Relaxed surfaces of NiNb2O6 (P42/mnm)

Miller indices refer to the conventional cell with roughly a = 4.8 Å, c = 9.2 Å. A slab's termination, or an adsorbate's site, needn't be the most stable one. Unless it was free, the lattice is the bulk crystal's, which may come from another functional.

A (111) slab (32 Nb, 16 Ni and 96 O atoms), relaxed in r2SCAN+rVV10+U with the first 54 atoms held:
144
Lattice="10.2404 0 0 4.3453 12.6139 0 0 0 27.3047" pbc="T T F"
O 1.11 1.718 11.544
O 1.989 4.27 11.544
O 3.283 8.025 11.544
O 4.162 10.577 11.544
Nb 2.676 6.134 11.56
Nb 4.848 12.441 11.56
O 7.109 4.606 11.843
O 9.282 10.913 11.843
Ni 2.948 2.512 12.087
Ni 5.12 8.819 12.087
O 9.026 0.418 12.331
O 11.199 6.725 12.331
O 3.906 0.755 12.629
O 4.785 3.307 12.629
Nb 5.392 5.198 12.614
O 6.079 7.062 12.629
O 6.958 9.613 12.629
Nb 7.565 11.505 12.614
O 9.905 3.643 12.928
O 12.078 9.95 12.928
Nb 5.623 1.591 13.125
Nb 7.796 7.897 13.125
O 3.619 5.809 13.283
O 5.791 12.116 13.283
O 7.397 2.328 13.652
Ni 8.068 4.276 13.652
O 8.739 6.224 13.652
O 9.569 8.635 13.652
Ni 10.24 10.583 13.652
O 10.912 12.531 13.652
O 2.276 2.744 14.021
O 4.449 9.05 14.021
Nb 8.34 0.655 14.18
Nb 10.512 6.962 14.18
O 6.23 4.909 14.377
O 8.403 11.216 14.377
O 10.057 1.49 14.675
Nb 10.743 3.354 14.691
O 11.35 5.246 14.675
O 12.229 7.797 14.675
Nb 12.916 9.661 14.691
O 13.523 11.553 14.675
O 4.937 1.827 14.974
O 7.109 8.134 14.974
Ni 2.948 6.04 15.218
Ni 5.12 12.347 15.218
O 9.026 3.946 15.462
O 11.199 10.253 15.462
Nb 3.219 2.419 15.745
Nb 5.392 8.726 15.745
O 2.612 0.527 15.761
O 3.906 4.283 15.761
O 4.785 6.834 15.761
O 6.079 10.59 15.761
O 11.729 6.511 6.705
O 9.755 1 7.013
O 5.054 10.681 7.694
O 4.415 2.052 7.827
O 6.609 8.396 7.774
Nb 4.788 12.509 8.037
Nb 2.478 6.227 8.059
O 4.232 7.05 8.069
O 10.726 10.481 8.072
O 2.19 0.606 8.246
O 3.231 4.452 8.207
O 8.425 4.088 8.256
Ni 9.133 2.329 8.445
Nb 4.885 8.879 8.548
O 7.351 1.298 8.692
Nb 2.783 2.578 8.676
O 9.308 7.362 8.763
Ni 5.074 5.325 9.005
O 11.148 2.941 9.054
Ni 7.51 11.724 9.134
O 13.425 9.368 9.23
Nb 5.683 1.72 9.301
Nb 7.77 8.079 9.275
O 6.823 6.198 9.388
O 8.259 9.968 9.373
O 9.253 12.509 9.397
O 6.023 3.651 9.455
O 9.896 0.117 9.719
Nb 10.141 10.7 9.662
Nb 7.795 4.644 9.846
O 11.967 6.465 9.775
O 3.603 2.329 10.241
O 5.731 8.731 10.15
O 8.803 2.665 10.461
O 10.934 9.02 10.512
O 11.842 11.437 10.496
Ni 8.026 0.76 10.604
O 9.607 5.119 10.564
Ni 10.182 7.114 10.577
O 4.396 5.543 10.836
O 6.586 11.864 10.836
Nb 12.637 9.738 11.031
Nb 10.456 3.454 11.104
O 6.22 1.446 11.218
O 8.326 7.722 11.222
O 7.743 0.8 16.087
O 9.982 7.137 16.083
Nb 7.853 11.405 16.201
Nb 5.671 5.121 16.274
O 1.481 2.995 16.469
O 3.671 9.316 16.468
Ni 5.936 1.486 16.701
Ni 8.127 7.745 16.728
O 8.702 9.74 16.741
O 6.466 3.423 16.808
O 7.374 5.839 16.793
O 9.505 12.194 16.844
O 4.465 12.531 17.064
O 2.337 6.128 17.155
O 6.341 8.394 17.53
Nb 10.514 10.216 17.459
O 4.067 2.129 17.586
Nb 8.167 4.159 17.643
O 12.285 11.208 17.85
O 9.055 2.351 17.909
O 10.049 4.891 17.931
O 11.485 8.661 17.917
Nb 8.28 0.526 18.004
Nb 10.538 6.779 18.03
O 4.883 5.491 18.075
Ni 10.799 3.135 18.17
Ni 13.235 9.534 18.3
O 7.16 11.917 18.25
O 9 7.497 18.542
O 6.612 0.949 18.613
Nb 5.285 12.282 18.628
Nb 3.183 5.981 18.757
Ni 9.176 12.53 18.861
O 9.883 10.771 19.049
O 1.534 1.639 19.059
O 4.837 10.407 19.097
O 7.582 4.378 19.233
O 3.837 7.809 19.236
Nb 5.59 8.632 19.245
Nb 3.281 2.35 19.268
O 9.549 0.193 19.478
O 11.699 6.462 19.531
O 3.014 4.178 19.612
O 4.209 1.245 20.292
O 6.58 8.35 20.6

A (110) slab (48 Nb, 24 Ni and 144 O atoms), relaxed in r2SCAN+rVV10+U with the first 72 atoms held:
216
Lattice="9.0894 0 0 0 13.3413 0 0 0 34.1554" pbc="T T F"
O 1.575 3.335 14.061
O 4.545 3.335 14.135
O 7.514 3.335 14.061
O 1.575 10.006 14.061
O 4.545 10.006 14.135
O 7.514 10.006 14.061
Nb 1.53 0 15.41
Ni 4.545 0 15.41
Nb 7.559 0 15.41
O 0 1.275 15.41
O 2.97 1.349 15.41
O 6.12 1.349 15.41
Ni 0 3.335 15.41
Nb 3.014 3.335 15.41
Nb 6.075 3.335 15.41
O 2.97 5.321 15.41
O 6.12 5.321 15.41
O 0 5.396 15.41
Nb 1.53 6.671 15.41
Ni 4.545 6.671 15.41
Nb 7.559 6.671 15.41
O 0 7.945 15.41
O 2.97 8.02 15.41
O 6.12 8.02 15.41
Ni 0 10.006 15.41
Nb 3.014 10.006 15.41
Nb 6.075 10.006 15.41
O 2.97 11.992 15.41
O 6.12 11.992 15.41
O 0 12.067 15.41
O 4.545 3.335 16.685
O 4.545 10.006 16.685
O 1.575 3.335 16.759
O 7.514 3.335 16.759
O 1.575 10.006 16.759
O 7.514 10.006 16.759
O 1.575 0 17.396
O 7.514 0 17.396
O 1.575 6.671 17.396
O 7.514 6.671 17.396
O 4.545 0 17.471
O 4.545 6.671 17.471
Ni 0 0 18.745
Nb 3.014 0 18.745
Nb 6.075 0 18.745
O 2.97 1.986 18.745
O 6.12 1.986 18.745
O 0 2.061 18.745
Nb 1.53 3.335 18.745
Ni 4.545 3.335 18.745
Nb 7.559 3.335 18.745
O 0 4.61 18.745
O 2.97 4.685 18.745
O 6.12 4.685 18.745
Ni 0 6.671 18.745
Nb 3.014 6.671 18.745
Nb 6.075 6.671 18.745
O 0 8.731 18.745
O 2.97 8.657 18.745
O 6.12 8.657 18.745
Nb 1.53 10.006 18.745
Ni 4.545 10.006 18.745
Nb 7.559 10.006 18.745
O 0 11.281 18.745
O 2.97 11.355 18.745
O 6.12 11.355 18.745
O 4.545 0 20.02
O 4.545 6.671 20.02
O 1.575 0 20.095
O 7.514 0 20.095
O 1.575 6.671 20.095
O 7.514 6.671 20.095
O 4.545 3.335 7.337
O 4.545 10.006 7.337
O 1.549 3.339 7.445
O 7.54 3.339 7.445
O 1.549 10.009 7.445
O 7.54 10.009 7.445
Nb 3.005 3.336 8.477
Nb 6.084 3.336 8.477
Nb 3.005 10.007 8.477
Nb 6.084 10.007 8.477
O 0 1.23 8.593
O 2.946 1.273 8.562
O 6.143 1.273 8.562
O 0 5.439 8.593
O 2.95 5.399 8.564
O 6.14 5.399 8.564
O 0 7.901 8.593
O 2.946 7.944 8.562
O 6.143 7.944 8.562
O 0 12.109 8.593
O 2.95 12.07 8.564
O 6.14 12.07 8.564
Ni 0 3.335 8.679
Ni 0 10.006 8.679
Ni 4.545 0.003 8.848
Ni 4.545 6.674 8.848
Nb 1.541 6.669 8.917
Nb 7.548 6.669 8.917
Nb 1.541 13.34 8.917
Nb 7.548 13.34 8.917
O 4.545 3.335 9.928
O 4.545 10.005 9.928
O 1.603 3.337 10.093
O 7.486 3.337 10.093
O 1.604 10.007 10.092
O 7.486 10.007 10.092
O 1.53 0 10.752
O 4.545 0 10.842
O 7.56 0 10.752
O 1.53 6.67 10.752
O 4.545 6.671 10.842
O 7.56 6.67 10.752
Ni 4.545 3.336 11.926
Ni 4.545 10.006 11.926
Nb 1.527 3.335 11.995
Nb 7.562 3.335 11.995
Nb 1.527 10.006 11.995
Nb 7.562 10.006 11.995
Ni 0 0 12.133
O 2.969 1.954 12.071
O 6.121 1.954 12.071
O 0 2.055 12.064
O 0 4.615 12.064
O 2.97 4.716 12.072
O 6.12 4.716 12.072
Ni 0 6.671 12.133
O 2.969 8.625 12.071
O 6.121 8.625 12.071
O 0 8.726 12.064
O 0 11.286 12.064
O 2.97 11.387 12.072
O 6.12 11.387 12.072
Nb 3.043 0 12.169
Nb 6.046 0 12.169
Nb 3.043 6.67 12.169
Nb 6.046 6.67 12.169
O 1.558 0 13.414
O 4.545 0 13.4
O 7.532 0 13.414
O 1.558 6.67 13.414
O 4.545 6.671 13.4
O 7.532 6.67 13.414
O 1.558 3.336 20.742
O 7.532 3.336 20.742
O 1.558 10.006 20.742
O 7.532 10.006 20.742
O 4.545 3.335 20.756
O 4.545 10.006 20.756
Ni 0 3.335 22.022
Nb 3.043 3.336 21.987
Nb 6.046 3.336 21.987
Ni 0 10.006 22.022
Nb 3.043 10.006 21.987
Nb 6.046 10.006 21.987
O 0 1.28 22.092
O 2.969 1.381 22.084
O 6.121 1.381 22.084
O 2.97 5.29 22.084
O 6.12 5.29 22.084
O 0 5.391 22.092
O 0 7.951 22.092
O 2.969 8.052 22.085
O 6.121 8.052 22.085
O 2.97 11.96 22.084
O 6.12 11.96 22.084
O 0 12.061 22.092
Nb 1.527 0 22.161
Ni 4.545 0 22.229
Nb 7.562 0 22.161
Nb 1.527 6.671 22.161
Ni 4.545 6.67 22.229
Nb 7.562 6.671 22.161
O 4.545 3.335 23.313
O 4.545 10.006 23.313
O 1.53 3.336 23.404
O 7.56 3.336 23.404
O 1.53 10.007 23.404
O 7.56 10.007 23.404
O 1.603 6.668 24.063
O 7.486 6.668 24.063
O 1.604 13.339 24.063
O 7.486 13.339 24.063
O 4.545 6.669 24.228
O 4.545 13.34 24.227
Nb 1.541 3.337 25.238
Nb 7.548 3.337 25.238
Nb 1.541 10.007 25.238
Nb 7.548 10.007 25.238
Ni 4.545 3.331 25.308
Ni 4.545 10.002 25.308
Ni 0 0.001 25.476
Ni 0 6.671 25.476
O 0 2.104 25.562
O 2.946 2.061 25.592
O 6.143 2.061 25.592
O 0 4.567 25.562
O 2.95 4.606 25.591
O 6.139 4.606 25.591
O 2.946 8.732 25.592
O 6.143 8.732 25.592
O 0 8.775 25.562
O 0 11.237 25.562
O 2.95 11.276 25.591
O 6.139 11.276 25.591
Nb 3.005 -0.001 25.678
Nb 6.084 -0.001 25.678
Nb 3.005 6.67 25.678
Nb 6.084 6.67 25.678
O 1.549 6.665 26.71
O 7.54 6.665 26.71
O 1.549 13.336 26.71
O 7.54 13.336 26.71
O 4.545 6.669 26.818
O 4.545 13.34 26.818
